Relaxed structures from a DFT study of these cases:
- an O vacancy with added N near the interface of amorphous HfO2 on amorphous InGa3Zn2O8
- an O vacancy near the interface of amorphous HfO2 on amorphous InGa3Zn2O8

They can include metastable forms and reference structures, such as a clean host or a free molecule. Learned potentials proposed many of the starting structures, and made any amorphous part.

A periodic cell (Ga30Hf40In10NO159Zn20, charge +2, net moment 1 μB), relaxed in r2SCAN:
260
Lattice="11 0 0 0 11 0 0 0 25.96" pbc="T T T"
Ga 0.827 4.827 0.246
O 0.608 1.313 0.372
Ga 1.814 9.321 0.56
O 4.508 5.729 0.699
O 4.277 10.975 0.67
O 0.595 7.965 0.782
O 3.47 8.44 0.901
Zn 4.763 1.87 1.029
O 10.242 5.804 0.978
In 9.711 2.423 1.103
O 7.657 9.954 1.335
Zn 7.258 0.841 1.737
O 1.825 5.488 1.71
O 7.169 5.849 1.715
Zn 7.076 7.956 1.804
In 9.759 9.829 1.846
O 1.008 10.333 1.924
Ga 1.384 1.275 2.127
Ga 4.495 9.752 2.103
O 3.14 2.006 2.185
O 6.226 2.584 2.166
Zn 5.765 4.536 2.181
Ga 0.501 6.762 2.293
O 9.055 7.788 2.301
O 0.575 3.023 2.373
O 9.316 0.855 2.487
Ga 8.889 5.573 2.531
In 3.46 6.755 2.461
O 8.873 3.696 2.564
Zn 2.633 3.819 2.714
O 5.226 8.056 2.858
O 5.747 0.034 3.001
O 1.7 7.85 3.163
O 4.242 4.894 3.369
O 3.321 10.143 3.469
O 10.578 5.782 3.578
Zn 4.033 0.98 3.713
Zn 7.587 2.791 3.671
Ga 1.484 9.652 3.735
Ga 0.172 4.055 3.891
O 10.3 9.632 3.994
O 1.163 0.737 4.055
O 8.15 6.056 4.263
In 10.081 0.783 4.52
In 9.069 7.933 4.48
Ga 6.738 10.626 4.474
O 1.905 4.254 4.57
Ga 5.45 7.861 4.712
O 7.106 8.862 4.675
O 8.006 0.968 4.934
O 3.464 6.888 4.87
O 10.235 2.95 5.026
O 6.575 3.562 5.065
Ga 3.47 5.042 5.17
O 3.678 1.936 5.275
Ga 7.207 5.18 5.529
O 1.627 9.327 5.603
O 5.88 6.413 5.719
O 5.879 0.2 5.996
In 1.907 1.189 6.023
Ga 2.76 8.02 6.121
Zn 5.06 2.878 6.152
O 4.58 8.669 6.348
O 9.738 7.884 6.45
O 10.814 0.304 6.556
Zn 0.016 9.299 6.688
Ga 7.45 1.074 6.775
Ga 10.464 3.374 6.796
O 4.079 4.505 6.843
Ga 4.748 10.348 7.133
O 7.937 5.182 7.249
O 1.069 2.621 7.306
O 10.537 5.124 7.284
Zn 5.661 7.212 7.415
O 3.047 10.997 7.42
O 6.309 2.31 7.552
O 9.099 2.289 7.552
Ga 9.131 6.592 7.606
O 2.053 7.425 7.713
O 8.319 10.728 7.79
Ga 9.931 0.614 8.208
Zn 0.946 5.87 8.234
O 7.404 7.62 8.253
In 7.71 3.586 8.62
O 5.78 10.379 8.644
O 0.408 9.811 8.666
Ga 4.22 4.638 8.768
O 4.562 6.614 8.892
Ga 7.464 9.397 8.872
Ga 2.213 10.31 8.918
Zn 1.781 2.614 9.013
Zn 5.46 1.515 9.163
O 3.778 2.848 9.165
O 10.213 6.889 9.194
Ga 2.867 7.369 9.451
O 6.042 4.585 9.616
O 2.366 5.446 9.579
O 3.481 9.153 9.6
O 1.974 0.754 9.994
O 9.917 0.992 10.04
O 7.208 1.994 10.011
Ga 10.741 8.668 10.004
O 8.975 9.298 10.143
In 6.351 6.633 10.181
O 8.881 4.152 10.408
O 6.459 8.825 10.513
O 1.351 7.826 10.608
O 1.073 3.116 10.728
Ga 9.569 5.865 10.653
Ga 4.897 9.887 10.672
O 4.88 0.717 10.813
Ga 8.311 0.913 11.003
Zn 0.489 0.441 11.138
In 3.325 1.973 11.221
O 8.164 6.83 11.218
Ga 1.799 4.765 11.338
Zn 7.148 3.458 11.391
O 3.49 4.018 11.679
O 10.997 5.349 11.676
Ga 7.992 8.763 11.706
O 5.064 6.746 11.841
O 0.123 9.611 11.889
In 10.211 3.15 11.973
O 7.767 10.648 12.223
O 4.565 9.424 12.414
O 8.25 2.122 12.477
Ga 4.62 5.145 12.463
Ga 1.164 8.053 12.5
O 10.893 1.288 12.8
O 6.18 4.18 12.807
O 2.75 0.949 12.946
O 2.153 6.347 12.85
Zn 5.705 8.085 13.198
O 1.275 3.716 13.31
O 10.62 7.416 13.421
O 7.618 8.231 13.423
Zn 10.357 10.403 13.469
Zn 3.434 10.238 13.616
O 9.706 4.231 13.768
Hf 0.292 5.527 13.848
Hf 7.396 0.771 14.039
Hf 1.446 1.929 14.081
O 2.118 8.641 14.094
O 4.35 5.251 14.359
Zn 8.938 7.378 14.518
O 5.663 2.029 14.607
Hf 3.198 6.934 14.726
O 8.914 10.644 14.748
Hf 5.87 4.019 14.768
O 4.945 7.946 14.988
O 0.562 10.913 15.101
O 6.094 10.639 15.242
O 8.373 2.106 15.313
O 7.416 5.008 15.439
O 1.694 5.663 15.381
O 2.871 2.351 15.537
O 0.116 2.382 15.638
O 10.115 5.924 15.612
O 3.35 10.534 15.552
Hf 9.326 3.941 15.77
Hf 9.88 0.851 16.1
Hf 4.561 1.021 16.052
O 7.903 7.737 16.227
Hf 1.591 9.499 16.16
Hf 6.123 8.941 16.445
O 2.709 7.674 16.637
O 10.993 8.137 16.687
O 5.178 3.768 16.871
O 0.016 4.159 17.122
Hf 0.719 6.237 17.079
Hf 1.77 3.002 17.171
Hf 7.234 6.024 17.33
O 5.521 7.21 17.547
O 10.168 10.442 17.526
O 5.895 1.12 17.58
O 8.541 4.445 17.593
Hf 9.226 8.585 17.769
O 7.53 9.757 17.817
O 3.429 1.841 17.92
O 9.455 1.898 17.867
N 5.829 4.462 17.871
O 2.125 10.128 17.908
O 4.958 9.656 18
O 2.222 4.806 18.054
O 0.963 1.758 18.527
Hf 3.724 8.007 18.48
O 8.318 6.96 18.703
Hf 5.174 2.65 18.796
Hf 9.998 3.7 18.911
O 10.757 5.815 18.913
O 1.692 7.51 19.013
Hf 6.44 10.896 19.236
Hf 10.098 0.498 19.261
Hf 2.644 0.478 19.353
O 10.18 8.511 19.54
O 6.906 2.083 19.773
O 3.875 6.389 19.761
Hf 1.747 5.624 19.933
O 4.607 0.912 20.014
O 3.231 9.415 20.111
O 8.389 10.792 20.101
O 8.708 4.568 20.172
O 0.782 10.851 20.248
O 0.647 3.932 20.31
O 9.802 2.136 20.489
O 4.497 3.56 20.478
Hf 9.467 6.506 20.46
Hf 0.986 8.797 20.552
O 6.153 9.765 20.957
O 2.385 1.789 21.078
Hf 7.603 3.221 21.307
O 0.391 6.836 21.281
O 8.071 7.704 21.306
Hf 4.578 5.386 21.461
Hf 0.532 2.326 21.56
O 6.593 4.944 21.802
O 2.527 5.525 21.804
Hf 8.145 9.641 21.833
Hf 4.355 9.088 21.896
O 10.289 9.491 21.954
Hf 4.202 2.037 22.052
O 5.279 7.232 22.081
O 2.283 8.431 22.189
O 9.117 5.664 22.414
O 4.187 0.001 22.528
O 6.213 2.164 22.52
Hf 7.255 6.672 22.926
O 8.665 2.835 22.978
O 4.178 3.971 22.989
O 0.438 3.498 23.142
Hf 1.571 6.77 23.137
O 0.445 0.938 23.217
O 7.277 8.676 23.508
O 8.686 10.769 23.515
Hf 10.675 10.16 23.781
Hf 9.602 4.417 23.935
O 3.143 1.722 24.036
O 0.26 8.188 23.979
O 4.293 8.954 24.026
Hf 7.091 2.182 24.441
O 5.805 5.938 24.424
O 3.109 6.366 24.38
O 0.29 5.786 24.558
Hf 3.897 10.875 24.59
O 6.055 0.291 24.675
Hf 1.238 2.194 24.676
O 8.512 6.443 24.689
Hf 4.112 4.472 24.914
O 1.9 10.26 24.951
O 8.002 3.89 25.131
Hf 7.492 9.962 25.174
Hf 4.652 7.457 25.336
O 5.397 2.973 25.429
Hf 10.155 7.355 25.448
O 10.644 3.482 25.536
O 2.297 3.815 25.524
O 9.6 9.409 25.55
Zn 7.159 5.471 25.82
O 8.193 1.232 25.891
O 6.327 8.34 25.947

A periodic cell (Ga30Hf40In10NO159Zn20, charge +2, net moment 1 μB), relaxed in r2SCAN:
260
Lattice="11 0 0 0 11 0 0 0 25.96" pbc="T T T"
Ga 0.869 4.824 0.234
O 0.617 1.315 0.352
O 4.418 5.851 0.549
Ga 1.851 9.332 0.522
O 4.306 0.019 0.65
O 0.613 7.985 0.793
O 3.519 8.475 0.801
O 10.303 5.81 0.983
Zn 4.844 1.891 1.07
In 9.717 2.436 1.071
O 7.705 9.922 1.359
O 1.86 5.455 1.704
Zn 7.31 0.798 1.782
O 7.134 5.755 1.826
Zn 7.057 7.903 1.765
In 9.797 9.799 1.841
O 1.046 10.331 1.919
Ga 4.511 9.735 2.041
Ga 1.412 1.266 2.106
O 3.174 2.002 2.179
O 6.35 2.495 2.225
Ga 0.573 6.745 2.296
In 3.54 6.731 2.309
O 9.018 7.734 2.302
O 0.606 3.001 2.364
O 9.352 0.865 2.495
Ga 8.932 5.616 2.544
O 8.975 3.72 2.59
Zn 2.639 3.801 2.718
Zn 5.988 4.374 2.721
O 5.236 8.036 2.834
O 5.764 10.984 2.992
O 1.804 7.836 3.109
O 4.233 4.896 3.366
O 3.366 10.128 3.446
O 10.635 5.795 3.583
Zn 4.068 0.957 3.688
Ga 1.558 9.621 3.71
Zn 7.839 2.683 3.759
Ga 0.145 4.034 3.861
O 10.297 9.6 3.971
O 1.199 0.722 4.056
O 8.235 6.03 4.317
In 10.124 0.727 4.527
In 9.041 7.941 4.492
Ga 6.729 10.604 4.483
O 1.886 4.201 4.581
Ga 5.399 7.846 4.7
O 7.08 8.843 4.698
O 6.539 3.663 4.837
O 8.026 0.95 4.949
O 3.475 6.881 4.902
O 10.191 2.936 5.015
O 3.735 1.943 5.241
Ga 3.43 5.042 5.16
Ga 7.225 5.194 5.544
O 1.612 9.28 5.575
O 5.906 6.428 5.718
O 5.891 0.191 6.01
In 1.945 1.249 5.991
Zn 5.108 2.916 6.097
Ga 2.75 7.999 6.14
O 4.564 8.667 6.364
O 9.715 7.883 6.467
O 10.825 0.296 6.558
Zn 0.015 9.282 6.674
Ga 7.457 1.046 6.802
Ga 10.443 3.364 6.788
O 4.099 4.504 6.825
Ga 4.736 10.348 7.136
O 1.075 2.649 7.273
O 10.506 5.108 7.31
O 7.917 5.151 7.264
O 3.028 0.003 7.387
Zn 5.645 7.207 7.417
O 6.331 2.339 7.511
O 9.101 2.272 7.572
Ga 9.104 6.586 7.617
O 2.009 7.418 7.723
O 8.316 10.704 7.803
Ga 9.938 0.578 8.219
Zn 0.911 5.857 8.265
O 7.385 7.601 8.27
In 7.711 3.573 8.665
O 0.358 9.812 8.663
O 5.769 10.392 8.653
Ga 4.219 4.637 8.761
O 4.543 6.612 8.898
Ga 7.439 9.379 8.886
Ga 2.175 10.311 8.876
Zn 1.764 2.619 8.99
O 3.771 2.847 9.147
Zn 5.436 1.543 9.162
O 10.177 6.881 9.216
Ga 2.836 7.367 9.452
O 3.45 9.154 9.546
O 6.027 4.574 9.635
O 2.353 5.447 9.59
O 1.932 0.748 9.952
O 9.89 0.99 10.049
O 7.163 2.008 10.043
Ga 10.695 8.668 10.01
In 6.313 6.613 10.212
O 8.925 9.292 10.157
O 8.841 4.153 10.459
O 6.408 8.803 10.525
O 1.318 7.837 10.611
Ga 4.85 9.887 10.645
O 1.116 3.109 10.727
Ga 9.541 5.87 10.689
O 4.836 0.713 10.808
Ga 8.278 0.905 11.005
Zn 0.481 0.419 11.137
In 3.276 1.978 11.205
O 8.132 6.832 11.252
Ga 1.828 4.769 11.36
Zn 7.118 3.471 11.492
O 3.513 4.004 11.708
O 10.988 5.306 11.658
Ga 7.939 8.764 11.733
O 5.075 6.633 11.906
O 0.045 9.598 11.887
In 10.213 3.139 11.957
O 7.736 10.645 12.233
O 4.447 9.344 12.353
O 8.223 2.102 12.492
Ga 1.079 8.034 12.498
Ga 4.679 5.033 12.588
O 10.842 1.279 12.773
O 2.109 6.322 12.848
O 2.667 0.909 12.884
O 6.182 4.059 13.016
Zn 5.636 8.058 13.165
O 1.248 3.673 13.306
O 10.533 7.349 13.373
Zn 10.206 10.437 13.415
O 7.547 8.233 13.46
Zn 3.359 10.207 13.558
O 9.671 4.211 13.761
Hf 0.264 5.485 13.829
Hf 7.326 0.862 14.048
Hf 1.411 1.878 14.082
O 2.001 8.611 14.088
O 4.309 5.218 14.467
Zn 8.839 7.256 14.494
Hf 3.134 6.918 14.717
O 8.812 10.702 14.746
O 5.592 2.044 14.804
O 4.877 7.943 14.962
O 0.463 10.928 15.049
Hf 5.803 4.022 15.059
O 6.019 10.627 15.162
O 8.305 2.158 15.338
O 7.432 5.114 15.405
O 1.657 5.604 15.372
O 2.821 2.277 15.544
O 3.202 10.514 15.461
O 0.065 2.403 15.617
O 10.1 5.913 15.597
Hf 9.271 3.977 15.774
Hf 4.522 0.861 16.134
Hf 9.826 0.875 16.09
Hf 1.466 9.503 16.101
O 7.853 7.662 16.252
Hf 6.146 8.934 16.332
O 2.583 7.687 16.583
O 10.915 8.115 16.7
Hf 0.668 6.225 17.043
Hf 1.733 3.02 17.126
O 10.942 4.148 17.153
O 5.648 4.261 17.21
Hf 7.073 5.97 17.334
O 5.99 1.261 17.55
O 5.444 7.364 17.544
O 10.147 10.423 17.474
O 8.432 4.437 17.62
O 4.854 9.958 17.65
Hf 9.153 8.551 17.791
O 7.475 9.759 17.806
O 9.455 1.889 17.872
O 3.528 2.015 17.91
O 2.168 10.085 17.862
O 2.162 4.83 18.032
Hf 3.643 8.384 18.313
O 1.029 1.682 18.41
Hf 5.313 2.803 18.68
O 8.217 6.927 18.709
Hf 9.903 3.694 18.93
O 10.712 5.862 18.904
O 1.802 7.537 19.092
Hf 6.515 0.033 19.231
Hf 10.145 0.472 19.23
Hf 2.692 0.564 19.325
O 10.166 8.54 19.53
O 4.063 5.959 19.612
O 7.022 2.127 19.684
Hf 1.658 5.603 19.9
O 4.684 1.026 19.951
N 4.284 7.244 20.055
O 3.236 9.637 20.076
O 8.424 10.812 20.08
O 8.672 4.577 20.238
O 0.835 10.911 20.249
O 0.593 3.931 20.265
O 9.89 2.092 20.444
O 5.026 3.626 20.545
Hf 9.424 6.529 20.483
Hf 1.001 8.835 20.547
O 6.177 9.811 20.923
O 2.455 1.93 20.966
Hf 7.383 3.326 21.312
O 0.378 6.855 21.257
O 8.06 7.739 21.335
Hf 0.563 2.31 21.533
Hf 4.633 5.502 21.595
O 2.544 5.561 21.701
Hf 8.185 9.68 21.835
O 6.643 5.118 21.896
Hf 4.385 9.076 21.853
O 10.321 9.517 21.946
Hf 4.256 2.038 22.009
O 2.307 8.437 22.121
O 4.19 0.023 22.463
O 9.201 5.761 22.47
O 5.324 7.286 22.525
O 6.221 2.111 22.555
O 8.573 2.962 22.925
O 4.206 3.995 22.961
O 0.426 3.496 23.112
Hf 7.352 6.719 23.067
Hf 1.565 6.771 23.088
O 0.493 0.947 23.175
O 8.742 10.834 23.51
O 7.433 8.718 23.561
Hf 10.721 10.18 23.786
Hf 9.622 4.413 23.938
O 3.168 1.759 23.972
O 0.303 8.2 23.966
O 4.232 9.047 23.983
O 3.167 6.341 24.216
Hf 7.135 2.16 24.454
O 5.925 5.819 24.508
O 0.344 5.795 24.553
Hf 3.931 10.927 24.568
O 6.084 0.287 24.65
Hf 1.266 2.197 24.66
O 8.55 6.356 24.8
Hf 4.156 4.465 24.926
O 1.891 10.321 24.933
Hf 4.727 7.45 25.138
Hf 7.549 10.002 25.207
O 8.124 3.782 25.256
O 5.449 2.963 25.434
Hf 10.201 7.35 25.446
O 10.701 3.485 25.517
O 2.334 3.806 25.511
O 9.649 9.412 25.55
O 8.222 1.156 25.887
O 6.343 8.358 25.911
Zn 7.162 5.299 25.951

A periodic cell (Ga30Hf40In10NO159Zn20, charge +1), relaxed in r2SCAN:
260
Lattice="11 0 0 0 11 0 0 0 25.96" pbc="T T T"
Ga 0.861 4.822 0.187
O 0.609 1.299 0.354
Ga 1.802 9.325 0.542
O 4.481 5.736 0.738
O 0.63 7.924 0.717
O 4.283 10.982 0.663
O 10.232 5.807 0.903
O 3.455 8.462 0.919
Zn 4.746 1.887 1.014
In 9.71 2.445 1.07
O 7.658 9.941 1.355
O 1.804 5.48 1.688
O 7.186 5.881 1.669
Zn 7.262 0.849 1.756
Zn 7.077 7.968 1.813
In 9.749 9.831 1.848
O 0.983 10.319 1.911
Ga 1.366 1.28 2.109
O 6.202 2.623 2.147
Zn 5.703 4.585 2.068
Ga 4.49 9.775 2.108
O 3.124 2.011 2.175
Ga 0.472 6.761 2.246
O 9.075 7.779 2.326
O 0.552 3.02 2.36
O 9.309 0.872 2.472
O 8.857 3.709 2.542
Ga 8.874 5.587 2.533
In 3.429 6.764 2.481
Zn 2.624 3.829 2.693
O 5.215 8.074 2.858
O 5.742 0.061 3.005
O 1.656 7.852 3.146
O 4.231 4.902 3.369
O 10.562 5.774 3.536
O 3.302 10.163 3.461
Zn 7.527 2.866 3.642
Zn 4.011 1.003 3.716
Ga 1.46 9.663 3.723
Ga 0.157 4.055 3.875
O 1.148 0.756 4.035
O 10.278 9.658 3.997
O 8.134 6.059 4.273
In 10.063 0.815 4.505
O 1.888 4.262 4.549
In 9.052 7.948 4.487
Ga 6.729 10.663 4.49
Ga 5.444 7.89 4.71
O 7.095 8.895 4.674
O 8 0.995 4.942
O 3.444 6.902 4.861
O 10.219 2.976 5.032
O 6.578 3.567 5.109
Ga 3.453 5.049 5.156
O 3.661 1.974 5.274
Ga 7.192 5.198 5.562
O 1.599 9.348 5.581
O 5.875 6.451 5.727
O 5.86 0.26 5.994
In 1.873 1.251 6.011
Ga 2.739 8.05 6.098
Zn 5.046 2.894 6.188
O 4.553 8.715 6.319
O 10.8 0.353 6.544
O 9.72 7.915 6.451
Zn 10.992 9.343 6.672
Ga 7.46 1.131 6.783
Ga 10.418 3.414 6.806
O 4.063 4.539 6.83
Ga 4.715 10.397 7.115
O 1.035 2.671 7.309
O 7.912 5.202 7.286
O 10.503 5.168 7.279
O 3.007 0.04 7.399
Zn 5.634 7.266 7.414
O 6.306 2.336 7.591
O 9.079 2.329 7.595
Ga 9.089 6.635 7.617
O 1.999 7.486 7.682
O 8.317 10.779 7.802
Ga 9.945 0.637 8.234
Zn 0.893 5.934 8.235
O 7.385 7.671 8.234
O 5.768 10.409 8.606
In 7.672 3.621 8.716
O 0.346 9.896 8.658
Ga 4.194 4.698 8.757
O 4.523 6.697 8.883
Ga 7.427 9.444 8.861
Ga 2.169 10.389 8.913
Zn 1.746 2.688 9.015
O 3.749 2.901 9.13
Zn 5.489 1.515 9.178
O 10.166 6.943 9.199
Ga 2.821 7.441 9.409
O 2.34 5.518 9.537
O 5.98 4.652 9.568
O 3.442 9.218 9.557
O 1.942 0.823 9.999
Ga 10.681 8.741 10.005
O 9.927 1.051 10.079
O 7.168 2.063 10.128
O 8.909 9.389 10.149
In 6.328 6.66 10.166
O 8.814 4.19 10.493
O 6.395 8.846 10.497
O 1.317 7.915 10.568
O 1.11 3.212 10.749
Ga 9.53 5.9 10.674
Ga 4.837 9.897 10.684
O 4.823 0.715 10.768
Ga 8.302 0.917 11.009
Zn 0.514 0.507 11.21
In 3.356 2.086 11.162
O 8.142 6.907 11.196
Ga 1.83 4.919 11.326
O 0.002 5.426 11.624
Zn 7.231 3.45 11.672
O 3.487 4.118 11.658
Ga 7.918 8.824 11.706
O 0.058 9.666 11.843
O 5.187 6.639 11.905
In 10.316 3.127 11.988
O 7.63 10.7 12.22
O 4.454 9.364 12.394
O 8.416 2.066 12.518
Ga 4.778 5.022 12.531
Ga 1.128 8.127 12.473
O 2.073 6.416 12.773
O 2.939 1.113 12.942
O 0.1 1.323 12.947
O 6 3.777 13.061
Zn 5.672 8.067 13.186
O 1.19 3.791 13.368
O 10.575 7.51 13.414
O 7.577 8.285 13.42
Zn 10.331 10.434 13.466
O 9.544 4.367 13.551
Zn 3.423 10.316 13.601
Hf 0.2 5.59 13.789
O 2.108 8.7 14.042
Hf 7.403 0.831 14.08
Hf 1.739 2.099 14.149
O 4.205 5.3 14.301
Zn 8.964 7.585 14.548
Hf 3.136 6.976 14.649
O 8.846 10.691 14.759
O 5.737 1.888 14.969
O 4.913 7.925 14.966
O 0.297 10.524 15.135
Hf 5.203 3.809 15.205
O 6.152 10.485 15.225
O 8.574 2.155 15.276
O 1.612 5.759 15.285
Hf 8.772 4.184 15.43
O 3.076 10.831 15.448
O 3.179 2.922 15.492
O 6.961 4.961 15.458
O 10.037 5.861 15.539
O 0.718 1.906 15.879
Hf 9.985 0.835 16.098
O 7.965 7.71 16.23
Hf 1.557 9.444 16.173
Hf 4.738 0.602 16.321
Hf 6.195 8.771 16.367
O 2.691 7.688 16.586
O 10.941 8.057 16.764
O 0.079 4.005 17.021
Hf 0.618 6.12 16.995
Hf 1.935 2.986 17.233
O 5.315 4.1 17.222
O 8.563 4.439 17.409
O 4.792 9.806 17.516
Hf 6.877 5.696 17.584
O 5.455 7.24 17.6
O 10.049 10.418 17.594
O 6.136 1.184 17.726
Hf 9.126 8.498 17.811
O 3.56 1.738 17.851
O 9.542 1.862 17.865
O 2.145 10.072 17.934
O 2.185 4.895 17.993
O 7.417 9.638 17.961
Hf 3.667 8.096 18.412
O 1.087 1.757 18.674
Hf 9.978 3.68 18.695
O 8.19 6.882 18.721
O 10.672 5.763 18.848
Hf 5.535 2.811 18.854
O 1.687 7.559 19.063
Hf 2.745 0.483 19.342
Hf 10.187 0.524 19.279
N 6.77 4.592 19.341
Hf 6.611 10.987 19.375
O 10.091 8.371 19.615
O 3.884 6.395 19.666
O 8.188 4.521 19.845
Hf 1.782 5.663 19.892
O 4.738 0.946 20.028
O 7.095 1.981 19.957
O 3.501 9.447 20.033
O 0.678 3.964 20.223
O 0.834 10.77 20.229
O 8.533 10.762 20.191
O 4.389 3.486 20.395
Hf 9.412 6.426 20.371
O 9.811 2.236 20.476
Hf 0.886 8.754 20.571
O 6.272 9.726 21.005
O 2.43 1.703 21.106
Hf 4.691 5.317 21.259
O 0.375 6.761 21.291
Hf 7.759 3.233 21.45
Hf 0.604 2.402 21.479
O 8.231 7.579 21.516
O 2.645 5.552 21.73
Hf 4.415 9.079 21.86
Hf 8.223 9.578 21.888
Hf 4.268 2.013 21.999
O 6.625 4.906 22.039
O 9.275 5.029 22.006
O 5.29 7.192 22.043
O 10.354 9.455 21.994
O 2.326 8.418 22.086
O 4.256 10.976 22.519
O 6.267 2.192 22.552
O 4.216 3.968 22.915
Hf 7.1 6.675 22.96
O 8.73 2.658 23.131
O 0.55 3.48 23.118
Hf 1.646 6.752 23.067
O 0.462 0.934 23.184
O 7.205 8.694 23.535
O 8.737 10.703 23.542
Hf 10.748 10.164 23.801
Hf 9.664 4.36 23.873
O 3.197 1.703 24.028
O 0.369 8.187 23.974
O 4.277 8.92 24.027
O 8.642 6.322 24.413
O 3.142 6.354 24.374
Hf 7.106 2.181 24.481
O 0.339 5.761 24.481
O 5.815 5.957 24.515
Hf 1.283 2.153 24.641
Hf 3.937 10.858 24.57
O 6.067 0.286 24.684
Hf 4.127 4.468 24.824
O 1.899 10.284 24.942
O 8.066 3.868 25.172
Hf 7.505 9.959 25.185
O 5.408 3.005 25.437
Hf 10.204 7.325 25.364
Hf 4.625 7.461 25.393
O 10.697 3.458 25.495
O 2.334 3.803 25.491
O 9.612 9.347 25.552
Zn 7.262 5.463 25.785
O 8.197 1.191 25.913
O 6.328 8.338 25.957
